Relaxed structures from a DFT study of the etch step Cl2(g) → Cl (held as an anion, near the surface but with no covalent bond to it) + Cl (on 1 Se) (Cl2 breaking its Cl-Cl bond) on monolayer MoSe2

They can include metastable forms and reference structures, such as a clean host or a free molecule. Learned potentials proposed many of the starting structures, and made any amorphous part.

A slab (16 Mo and 32 Se atoms), relaxed in r2SCAN+rVV10 with the first atom held:
48
Lattice="13.2216 0 0 -6.6108 11.4502 0 0 0 20" pbc="T T F"
Se 1.653 0.954 6
Se 4.958 0.954 6
Se 8.263 0.954 6
Se 11.569 0.954 6
Se 0 3.816 6
Se 3.305 3.816 6
Se 6.611 3.816 6
Se 9.916 3.816 6
Se -1.653 6.679 6
Se 1.653 6.679 6
Se 4.958 6.679 6
Se 8.264 6.679 6
Se -3.306 9.542 6
Se 0 9.541 6
Se 3.305 9.541 6
Se 6.611 9.541 6
Mo 0 1.908 7.656
Mo 3.305 1.908 7.656
Mo 6.61 1.908 7.656
Mo 9.916 1.908 7.656
Mo -1.653 4.771 7.656
Mo 1.653 4.771 7.656
Mo 4.958 4.771 7.656
Mo 8.263 4.771 7.656
Mo -3.305 7.633 7.656
Mo 0 7.633 7.656
Mo 3.305 7.633 7.656
Mo 6.611 7.633 7.656
Mo -4.958 10.496 7.656
Mo -1.653 10.496 7.656
Mo 1.653 10.496 7.656
Mo 4.958 10.496 7.656
Se 1.653 0.954 9.313
Se 4.958 0.954 9.313
Se 8.263 0.954 9.313
Se 11.569 0.954 9.313
Se 0 3.816 9.313
Se 3.305 3.817 9.313
Se 6.611 3.816 9.313
Se 9.916 3.816 9.313
Se -1.653 6.679 9.313
Se 1.653 6.679 9.313
Se 4.958 6.679 9.313
Se 8.264 6.679 9.313
Se -3.306 9.542 9.312
Se 0 9.541 9.313
Se 3.305 9.541 9.312
Se 6.611 9.541 9.313

A slab (2 Cl, 16 Mo and 32 Se atoms), relaxed in r2SCAN+rVV10 with the first atom held:
50
Lattice="13.2216 0 0 -6.6108 11.4502 0 0 0 20" pbc="T T F"
Se 1.653 0.954 6
Se 4.964 0.955 5.996
Se 8.264 0.954 5.999
Se 11.566 0.955 5.996
Se -0.002 3.822 5.996
Se 3.308 3.82 5.996
Se 6.611 3.818 6.001
Se 9.918 3.817 6
Se -1.651 6.68 6
Se 1.654 6.679 6.001
Se 4.959 6.679 6
Se 8.263 6.679 6.001
Se -3.301 9.538 5.995
Se 0.001 9.543 6.001
Se 3.306 9.543 6
Se 6.609 9.539 5.996
Mo -0.01 1.916 7.651
Mo 3.317 1.915 7.65
Mo 6.613 1.908 7.656
Mo 9.917 1.907 7.656
Mo -1.651 4.774 7.657
Mo 1.654 4.769 7.655
Mo 4.958 4.772 7.656
Mo 8.264 4.771 7.657
Mo -3.304 7.633 7.656
Mo 0 7.634 7.657
Mo 3.307 7.634 7.657
Mo 6.61 7.634 7.656
Mo -4.956 10.484 7.651
Mo -1.653 10.498 7.655
Mo 1.653 10.497 7.657
Mo 4.961 10.498 7.655
Se 1.653 0.954 9.273
Se 4.961 0.956 9.314
Se 8.265 0.954 9.315
Se 11.569 0.956 9.313
Se -0.001 3.818 9.314
Se 3.307 3.817 9.314
Se 6.611 3.818 9.313
Se 9.918 3.816 9.313
Se -1.651 6.681 9.315
Se 1.653 6.678 9.312
Se 4.959 6.679 9.314
Se 8.264 6.679 9.313
Se -3.304 9.54 9.314
Se -0.001 9.543 9.313
Se 3.308 9.544 9.313
Se 6.612 9.542 9.314
Cl 1.677 0.942 12.062
Cl 1.699 0.932 14.123

A slab (2 Cl, 16 Mo and 32 Se atoms), relaxed in r2SCAN+rVV10 with the first atom held:
50
Lattice="13.2216 0 0 -6.6108 11.4502 0 0 0 20" pbc="T T F"
Se 1.653 0.954 6
Se 4.959 0.953 5.999
Se 8.265 0.954 6
Se 11.57 0.955 5.999
Se 0 3.815 6
Se 3.306 3.816 5.998
Se 6.61 3.815 5.998
Se 9.917 3.816 5.999
Se -1.652 6.678 6
Se 1.652 6.68 5.998
Se 4.958 6.679 5.998
Se 8.264 6.68 5.998
Se -3.304 9.541 6
Se 0.001 9.541 6.001
Se 3.305 9.542 5.999
Se 6.612 9.542 5.998
Mo 0.001 1.908 7.658
Mo 3.306 1.908 7.655
Mo 6.611 1.908 7.656
Mo 9.917 1.908 7.657
Mo -1.652 4.77 7.657
Mo 1.653 4.771 7.654
Mo 4.958 4.77 7.655
Mo 8.261 4.772 7.653
Mo -3.305 7.632 7.656
Mo 0 7.632 7.657
Mo 3.306 7.633 7.655
Mo 6.611 7.633 7.655
Mo -4.958 10.495 7.655
Mo -1.652 10.495 7.656
Mo 1.653 10.496 7.657
Mo 4.959 10.495 7.654
Se 1.655 0.953 9.312
Se 4.959 0.954 9.312
Se 8.265 0.954 9.314
Se 11.569 0.95 9.311
Se 0.003 3.819 9.311
Se 3.305 3.817 9.312
Se 6.611 3.817 9.311
Se 9.912 3.819 9.309
Se -1.652 6.678 9.314
Se 1.654 6.678 9.312
Se 4.958 6.679 9.311
Se 8.263 6.679 9.311
Se -3.305 9.541 9.312
Se 0.001 9.541 9.313
Se 3.307 9.541 9.312
Se 6.611 9.542 9.312
Cl 11.474 2.915 12.483
Cl -0.023 1.923 12.6
